Relaxed structures: F-43m AlSb(110) on I4/mcm SrS2(001)

4 cells of AlSb(110) on 3 of SrS2(001), with [1-10] along [1-10]; the film is strained by +5.0% and −1.0% in the plane and −1.7% along its normal. The learned potential PET-MAD placed the film on the substrate, for up to three pairs of terminations. DFT then relaxed up to 6 Å on each side of the interface, with the rest of the substrate held and the rest of the film rigid, and the same atoms of each slab alone.

The interface (44 Al, 60 S, 44 Sb and 30 Sr atoms), relaxed in r2SCAN+rVV10:
178
Lattice="6.1029 6.1029 0 -12.2057 6.1029 0 0 0 56" pbc="T T F"
S -8.42 5.364 7.041
S -2.317 5.364 7.041
S 3.786 5.364 7.041
S -9.89 6.848 7.042
S -3.787 6.848 7.042
S 2.316 6.848 7.042
Sr -3.047 3.053 8.666
Sr -6.1 6.098 8.657
Sr 0.003 6.098 8.657
Sr -9.15 9.156 8.666
Sr -3.047 9.156 8.666
Sr -6.1 12.201 8.657
S 0.743 2.308 10.512
S -6.847 3.8 10.519
S -0.744 3.8 10.519
S -5.36 8.41 10.512
S 0.743 8.41 10.512
S -6.847 9.903 10.519
S -9.902 5.358 10.618
S -3.799 5.358 10.618
S 2.304 5.358 10.618
S -8.406 6.846 10.617
S -2.303 6.846 10.617
S 3.799 6.846 10.617
Sr 0 0 12.486
Sr -3.051 3.051 12.486
Sr 3.051 3.051 12.486
Sr -6.103 6.103 12.486
Sr 0 6.103 12.486
Sr -3.051 9.154 12.486
S -0.743 2.308 14.395
S -5.359 3.795 14.395
S 0.743 3.795 14.395
S -8.411 5.359 14.395
S -2.308 5.359 14.395
S 3.795 5.359 14.395
S -9.898 6.846 14.395
S -3.795 6.846 14.395
S 2.308 6.846 14.395
S -6.846 8.411 14.395
S -0.743 8.411 14.395
S -5.359 9.898 14.395
Sr 0 0 16.304
Sr -3.051 3.051 16.304
Sr 3.051 3.051 16.304
Sr -6.103 6.103 16.304
Sr 0 6.103 16.304
Sr -3.051 9.154 16.304
S 0.743 2.308 18.212
S -6.846 3.795 18.212
S -0.743 3.795 18.212
S -9.898 5.36 18.212
S -3.795 5.359 18.212
S 2.308 5.359 18.212
S -8.411 6.846 18.212
S -2.308 6.846 18.212
S 3.795 6.846 18.212
S -5.359 8.411 18.212
S 0.743 8.411 18.212
S -6.846 9.898 18.212
Sr 0 0 20.121
Sr -3.051 3.051 20.121
Sr 3.051 3.051 20.121
Sr -6.103 6.103 20.121
Sr 0 6.103 20.121
Sr -3.051 9.154 20.121
S -9.873 6.858 21.913
S -6.817 8.406 21.918
S -5.327 9.897 21.941
S -0.741 2.299 22.041
S 0.753 3.786 21.964
S -8.392 5.362 21.968
S -2.332 5.359 21.977
S 2.286 6.829 22.033
S -0.796 8.442 22.044
S -5.399 3.827 22.062
S 3.8 5.359 22.05
S -3.808 6.861 22.101
Sr -3.139 3.037 24.032
Sr -12.062 6.069 24.027
Sr -0.11 6.069 24.006
Sr -9.028 9.105 24.022
Sr -6.167 6.204 24.136
Sr -3.096 9.249 24.142
S -9.301 6.207 25.146
S -6.255 9.264 25.138
S 0.786 3.699 25.474
S -2.791 5.634 25.514
S 3.848 6.728 25.47
S 0.297 8.637 25.489
Al -2.017 4.648 27.325
Al -9.023 5.782 27.316
Al 1.051 7.681 27.321
Al -5.987 8.839 27.308
Sb -2.378 1.892 27.536
Sb -6.452 6.245 27.55
Sb 0.659 4.938 27.558
Sb -3.414 9.297 27.559
Sb -10.46 7.065 29.307
Sb -7.412 10.121 29.305
Al -0.931 0.583 29.423
Al 2.117 3.628 29.431
Al -5.537 5.117 29.682
Sb -2.918 5.53 29.673
Al -2.481 8.166 29.681
Sb 0.139 8.582 29.659
Sb -2.041 1.7 31.634
Sb 1.01 4.754 31.638
Al -9.396 5.962 31.563
Al -6.344 9.015 31.56
Al -1.653 4.359 31.681
Sb -6.738 6.354 31.718
Al 1.396 7.414 31.677
Sb -3.686 9.405 31.717
Al -0.934 0.576 33.79
Al 2.117 3.627 33.79
Al -5.511 5.153 33.79
Sb -2.847 5.539 33.79
Sb -10.476 7.064 33.79
Al -2.46 8.204 33.79
Sb 0.204 8.59 33.79
Sb -7.424 10.116 33.79
Sb -2.084 1.724 35.932
Al -1.697 4.39 35.932
Sb 0.967 4.776 35.932
Al -9.326 5.916 35.932
Sb -6.662 6.301 35.932
Al 1.354 7.441 35.932
Al -6.274 8.967 35.932
Sb -3.61 9.353 35.932
Al -0.934 0.576 38.075
Al 2.117 3.627 38.075
Al -5.511 5.153 38.075
Sb -2.847 5.539 38.075
Sb -10.476 7.064 38.075
Al -2.46 8.204 38.075
Sb 0.204 8.59 38.075
Sb -7.424 10.116 38.075
Sb -2.084 1.724 40.217
Al -1.697 4.39 40.217
Sb 0.967 4.776 40.217
Al -9.326 5.916 40.217
Sb -6.662 6.301 40.217
Al 1.354 7.441 40.217
Al -6.274 8.967 40.217
Sb -3.61 9.353 40.217
Al -0.934 0.576 42.36
Al 2.117 3.627 42.36
Al -5.511 5.153 42.36
Sb -2.847 5.539 42.36
Sb -10.476 7.064 42.36
Al -2.46 8.204 42.36
Sb 0.204 8.59 42.36
Sb -7.424 10.116 42.36
Sb -2.069 1.715 44.508
Al -1.688 4.384 44.492
Sb 0.982 4.767 44.508
Al -9.317 5.91 44.492
Sb -6.646 6.292 44.508
Al 1.363 7.436 44.492
Al -6.265 8.961 44.492
Sb -3.595 9.344 44.508
Sb -2.869 5.566 46.617
Sb -10.498 7.091 46.617
Sb 0.182 8.617 46.617
Sb -7.446 10.143 46.617
Al -0.955 0.6 46.71
Al 2.096 3.651 46.71
Al -5.532 5.177 46.71
Al -2.481 8.228 46.71
Al -1.368 4.058 48.186
Al -8.996 5.584 48.186
Al 1.684 7.109 48.186
Al -5.945 8.635 48.186
Sb -1.977 1.616 48.97
Sb 1.074 4.668 48.97
Sb -6.555 6.193 48.97
Sb -3.503 9.245 48.97

The strained slab of F-43m AlSb(110) alone (44 Al and 44 Sb atoms), relaxed in r2SCAN+rVV10:
88
Lattice="6.1029 6.1029 0 -12.2057 6.1029 0 0 0 35.84" pbc="T T F"
Sb -2.004 1.64 7.023
Sb 1.047 4.692 7.025
Sb -6.581 6.217 7.025
Sb -3.53 9.268 7.025
Al -1.396 4.082 7.809
Al -9.022 5.606 7.809
Al 1.657 7.134 7.809
Al -5.972 8.659 7.811
Al -0.981 0.623 9.284
Al 2.071 3.675 9.284
Al -5.558 5.2 9.285
Al -2.507 8.252 9.286
Sb -2.896 5.59 9.379
Sb -10.524 7.115 9.378
Sb 0.157 8.64 9.379
Sb -7.473 10.167 9.379
Sb -2.095 1.739 11.486
Al -1.714 4.409 11.504
Sb 0.957 4.791 11.487
Al -9.344 5.934 11.504
Sb -6.673 6.316 11.488
Al 1.338 7.46 11.505
Al -6.293 8.985 11.504
Sb -3.622 9.367 11.489
Al -0.96 0.599 13.636
Al 2.091 3.65 13.636
Al -5.538 5.176 13.636
Sb -2.873 5.562 13.636
Sb -10.502 7.087 13.636
Al -2.486 8.227 13.636
Sb 0.178 8.613 13.636
Sb -7.45 10.139 13.636
Sb -2.11 1.747 15.779
Al -1.723 4.413 15.779
Sb 0.941 4.799 15.779
Al -9.352 5.939 15.779
Sb -6.688 6.324 15.779
Al 1.328 7.464 15.779
Al -6.3 8.99 15.779
Sb -3.636 9.376 15.779
Al -0.96 0.599 17.921
Al 2.091 3.65 17.921
Al -5.538 5.176 17.921
Sb -2.873 5.562 17.921
Sb -10.502 7.087 17.921
Al -2.486 8.227 17.921
Sb 0.178 8.613 17.921
Sb -7.45 10.139 17.921
Sb -2.11 1.747 20.064
Al -1.723 4.413 20.064
Sb 0.941 4.799 20.064
Al -9.352 5.939 20.064
Sb -6.688 6.324 20.064
Al 1.328 7.464 20.064
Al -6.3 8.99 20.064
Sb -3.636 9.376 20.064
Al -0.96 0.599 22.206
Al 2.091 3.65 22.206
Al -5.538 5.176 22.206
Sb -2.873 5.562 22.206
Sb -10.502 7.087 22.206
Al -2.486 8.227 22.206
Sb 0.178 8.613 22.206
Sb -7.45 10.139 22.206
Al -1.714 4.407 24.338
Al -9.343 5.933 24.338
Al 1.337 7.459 24.338
Al -6.291 8.985 24.338
Sb -2.095 1.739 24.354
Sb 0.956 4.79 24.354
Sb -6.672 6.316 24.354
Sb -3.621 9.367 24.354
Sb -2.895 5.589 26.463
Sb -10.524 7.114 26.463
Sb 0.156 8.64 26.463
Sb -7.472 10.166 26.463
Al -0.981 0.623 26.556
Al 2.07 3.674 26.556
Al -5.558 5.2 26.556
Al -2.507 8.251 26.556
Al -1.394 4.081 28.033
Al -9.023 5.607 28.033
Al 1.657 7.132 28.033
Al -5.971 8.658 28.033
Sb -2.004 1.639 28.817
Sb 1.048 4.691 28.817
Sb -6.581 6.216 28.817
Sb -3.529 9.268 28.817
